Relaxed structures: Fm-3m Pt(111) on P-3m1 Ba5Ta4O15(0001)

13 cells of Pt(111) on 3 of Ba5Ta4O15(0001), with [3-41] along [1-100]; the film is strained by −0.2% and −0.2% in the plane and +0.5% along its normal. The learned potential PET-MAD placed the film on the substrate, for up to three pairs of terminations. DFT then relaxed up to 6 Å on each side of the interface, with the rest of the substrate held and the rest of the film rigid, and the same atoms of each slab alone.

The interface (Ba30O90Pt78Ta24), relaxed in r2SCAN+rVV10:
222
Lattice="0 10.0095 0 -8.6685 -5.0047 0 0 0 50.4" pbc="T T F"
Ba -8.667 -1.664 7.253
Ba -2.888 -1.664 7.253
Ba -5.778 3.341 7.253
O -7.263 -4.183 7.565
O -5.778 -1.631 7.572
O -7.197 0.809 7.569
O -4.373 0.821 7.565
O -1.418 0.809 7.569
O -8.667 3.374 7.572
O -2.888 3.374 7.572
O -4.308 5.813 7.569
O -1.484 5.826 7.565
Ta -5.781 0.002 8.415
Ta -0.002 0.002 8.415
Ta -2.891 5.006 8.415
Ba -5.78 -3.336 9.582
Ba -2.891 1.669 9.582
Ba -0.002 6.674 9.582
O -7.253 -0.853 9.885
O -4.303 -0.851 9.883
O -5.78 1.703 9.886
O -0.001 1.703 9.886
O -7.193 4.154 9.883
O -4.363 4.152 9.885
O -1.414 4.154 9.883
O -2.891 6.708 9.886
O -1.474 9.156 9.885
Ta -2.889 -1.667 10.929
Ta -5.779 3.337 10.929
Ta 0 3.337 10.929
O -7.224 -2.502 12.153
O -4.334 -2.502 12.153
Ba -5.779 0 12.153
O -2.889 0 12.153
Ba 0 0 12.153
O -7.224 2.502 12.153
O -4.334 2.502 12.153
O -1.445 2.502 12.153
O -5.779 5.005 12.153
Ba -2.889 5.005 12.153
O 0 5.005 12.153
O -1.445 7.507 12.153
Ta -5.779 -3.337 13.377
Ta -2.889 1.668 13.377
Ta 0 6.673 13.377
O -7.21 -4.162 14.406
O -5.779 -1.685 14.406
O -7.238 0.842 14.406
O -4.32 0.842 14.406
O -1.459 0.842 14.406
O -2.889 3.32 14.406
O -4.348 5.847 14.406
O -1.431 5.847 14.406
O 0 8.325 14.406
Ba -2.889 -1.668 14.651
Ba -5.779 3.337 14.651
Ba 0 3.337 14.651
Ta -5.779 0 15.855
Ta 0 0 15.855
Ta -2.889 5.005 15.855
O -7.203 -0.822 16.711
O -4.355 -0.822 16.711
O -1.424 -0.822 16.711
O -5.779 1.644 16.711
O 0 1.644 16.711
O -7.245 4.183 16.711
O -4.313 4.183 16.711
O -1.466 4.183 16.711
O -2.889 6.649 16.711
Ba -5.779 -3.337 17.24
Ba -2.889 1.668 17.24
Ba 0 6.673 17.24
Ba -2.889 -1.668 18.849
Ba -5.779 3.337 18.849
Ba 0 3.337 18.849
O -7.245 -4.183 19.378
O -5.779 -1.644 19.378
O -7.203 0.822 19.378
O -4.355 0.822 19.378
O -1.424 0.822 19.378
O -2.889 3.361 19.378
O -4.313 5.827 19.378
O -1.466 5.827 19.378
O 0 8.365 19.378
Ta -5.779 0 20.234
Ta 0 0 20.234
Ta -2.889 5.005 20.234
Ba -5.779 -3.337 21.438
Ba -2.889 1.668 21.438
Ba 0 6.673 21.438
O -7.238 -0.842 21.683
O -4.32 -0.842 21.683
O -1.459 -0.842 21.683
O -5.779 1.684 21.683
O 0 1.685 21.683
O -7.21 4.162 21.683
O -4.348 4.163 21.683
O -1.431 4.162 21.683
O -2.889 6.689 21.683
Ta -2.889 -1.668 22.712
Ta -5.779 3.337 22.712
Ta 0 3.337 22.712
O -7.224 -2.502 23.936
O -4.334 -2.502 23.936
Ba -5.779 0 23.936
O -2.889 0 23.936
Ba 0 0 23.936
O -7.224 2.502 23.936
O -4.334 2.502 23.936
O -1.445 2.502 23.936
O -5.779 5.005 23.936
Ba -2.889 5.005 23.936
O 0 5.005 23.936
O -1.445 7.507 23.936
Ta -5.779 -3.337 25.149
Ta -2.889 1.668 25.147
Ta 0 6.673 25.151
O -5.78 -1.698 26.198
O -4.303 0.845 26.204
O -7.243 0.863 26.203
O -1.47 0.855 26.204
O -2.895 3.304 26.204
O -1.41 5.841 26.203
O -7.197 5.853 26.198
O -4.359 5.855 26.197
O -0.015 8.31 26.204
Ba -5.782 3.333 26.504
Ba -0.001 3.341 26.504
Ba -2.884 8.34 26.504
Ta -8.666 -4.996 27.676
Ta -5.772 -0.007 27.675
Ta -2.898 5.002 27.676
O -8.637 -3.364 28.526
O -7.206 -0.797 28.505
O -4.374 -0.848 28.526
O -5.745 1.615 28.55
O -7.263 4.17 28.507
O -4.327 4.213 28.526
O -2.867 6.64 28.505
O -1.416 -0.778 28.552
O -1.508 4.169 28.553
Ba -2.89 1.668 28.745
Ba -8.667 1.668 28.758
Ba -5.777 6.673 28.764
Pt -3.553 -1.03 31.615
Pt -0.878 -0.269 31.614
Pt -5.543 0.917 31.611
Pt -0.187 2.429 31.614
Pt -4.866 3.615 31.617
Pt -2.182 4.364 31.609
Pt -6.217 -1.779 31.693
Pt -8.193 0.119 31.695
Pt -7.526 2.837 31.696
Pt -6.878 5.502 31.693
Pt -4.181 6.294 31.695
Pt -1.553 7.059 31.694
Pt -2.866 1.671 31.775
Pt -8.478 -4.12 33.941
Pt -5.123 -0.629 33.946
Pt -3.78 4.733 33.945
Pt -5.791 -3.34 33.971
Pt -7.796 -1.434 33.974
Pt -2.458 0.103 33.965
Pt -7.126 1.277 33.968
Pt -4.475 2.054 33.959
Pt -1.772 2.835 33.966
Pt -6.439 3.982 33.98
Pt -1.126 5.515 33.963
Pt -3.134 7.451 33.979
Pt -0.452 8.21 33.964
Pt -7.365 -2.977 36.212
Pt -4.697 -2.188 36.213
Pt -6.693 -0.274 36.209
Pt -4.026 0.5 36.213
Pt -1.36 1.267 36.209
Pt -6.025 2.422 36.214
Pt -3.358 3.192 36.209
Pt -0.692 3.966 36.216
Pt -8.024 4.351 36.209
Pt -5.348 5.122 36.217
Pt -2.695 5.888 36.209
Pt -0.025 6.659 36.219
Pt -2.021 8.584 36.216
Pt -6.261 -1.825 38.458
Pt -3.593 -1.055 38.458
Pt -0.926 -0.285 38.458
Pt -8.261 0.1 38.458
Pt -5.594 0.87 38.458
Pt -2.926 1.64 38.458
Pt -0.259 2.41 38.458
Pt -7.594 2.795 38.458
Pt -4.927 3.565 38.458
Pt -2.26 4.335 38.458
Pt -6.927 5.49 38.458
Pt -4.26 6.26 38.458
Pt -1.593 7.03 38.458
Pt -8.485 -4.136 40.717
Pt -7.818 -1.441 40.717
Pt -5.151 -0.671 40.717
Pt -2.484 0.099 40.717
Pt -7.152 1.254 40.717
Pt -4.484 2.024 40.717
Pt -1.817 2.794 40.717
Pt -6.485 3.949 40.717
Pt -3.817 4.719 40.717
Pt -1.15 5.489 40.717
Pt -5.818 6.644 40.717
Pt -3.151 7.414 40.717
Pt -0.483 8.184 40.717
Pt -7.378 -2.981 43.015
Pt -4.711 -2.211 43.015
Pt -6.711 -0.286 43.015
Pt -4.044 0.484 43.015
Pt -1.377 1.254 43.015
Pt -6.045 2.409 43.015
Pt -3.377 3.179 43.015
Pt -0.71 3.949 43.015
Pt -8.045 4.334 43.015
Pt -5.378 5.104 43.015
Pt -2.711 5.874 43.015
Pt -0.043 6.644 43.015
Pt -2.044 8.569 43.015

The strained slab of Fm-3m Pt(111) alone (Pt78), relaxed in r2SCAN+rVV10:
78
Lattice="0 10.0095 0 -8.6685 -5.0047 0 0 0 25.6" pbc="T T F"
Pt -6.225 -1.801 7.114
Pt -3.557 -1.031 7.114
Pt -0.89 -0.261 7.114
Pt -8.225 0.124 7.114
Pt -5.558 0.894 7.114
Pt -2.891 1.664 7.114
Pt -0.223 2.434 7.114
Pt -7.558 2.819 7.114
Pt -4.891 3.589 7.114
Pt -2.224 4.359 7.114
Pt -6.891 5.514 7.114
Pt -4.224 6.284 7.114
Pt -1.557 7.054 7.114
Pt -8.445 -4.114 9.412
Pt -7.779 -1.419 9.412
Pt -5.111 -0.649 9.412
Pt -2.444 0.121 9.412
Pt -7.112 1.276 9.412
Pt -4.445 2.046 9.412
Pt -1.777 2.816 9.412
Pt -6.445 3.971 9.412
Pt -3.778 4.741 9.412
Pt -1.111 5.511 9.412
Pt -5.778 6.666 9.412
Pt -3.111 7.436 9.412
Pt -0.444 8.206 9.412
Pt -7.333 -2.958 11.671
Pt -4.666 -2.188 11.671
Pt -6.666 -0.263 11.671
Pt -3.999 0.507 11.671
Pt -1.332 1.277 11.671
Pt -8.667 1.662 11.671
Pt -6 2.432 11.671
Pt -3.332 3.202 11.671
Pt -0.665 3.972 11.671
Pt -8 4.356 11.671
Pt -5.333 5.126 11.671
Pt -2.665 5.896 11.671
Pt -1.999 8.591 11.671
Pt -6.219 -1.803 13.929
Pt -3.552 -1.033 13.929
Pt -0.885 -0.263 13.929
Pt -8.22 0.122 13.929
Pt -5.552 0.892 13.929
Pt -2.885 1.662 13.929
Pt -0.218 2.432 13.929
Pt -7.553 2.817 13.929
Pt -4.886 3.587 13.929
Pt -2.218 4.357 13.929
Pt -6.886 5.512 13.929
Pt -4.219 6.282 13.929
Pt -1.552 7.052 13.929
Pt -8.444 -4.114 16.188
Pt -7.777 -1.419 16.188
Pt -5.11 -0.649 16.188
Pt -2.442 0.121 16.188
Pt -7.11 1.276 16.188
Pt -4.443 2.046 16.188
Pt -1.776 2.816 16.188
Pt -6.443 3.971 16.188
Pt -3.776 4.741 16.188
Pt -1.109 5.511 16.188
Pt -5.776 6.666 16.188
Pt -3.109 7.436 16.188
Pt -0.442 8.206 16.188
Pt -7.337 -2.958 18.486
Pt -4.67 -2.188 18.486
Pt -6.67 -0.263 18.486
Pt -4.003 0.507 18.486
Pt -1.335 1.276 18.486
Pt -6.003 2.431 18.486
Pt -3.336 3.201 18.486
Pt -0.669 3.971 18.486
Pt -8.004 4.356 18.486
Pt -5.336 5.126 18.486
Pt -2.669 5.896 18.486
Pt -0.002 6.666 18.486
Pt -2.002 8.591 18.486
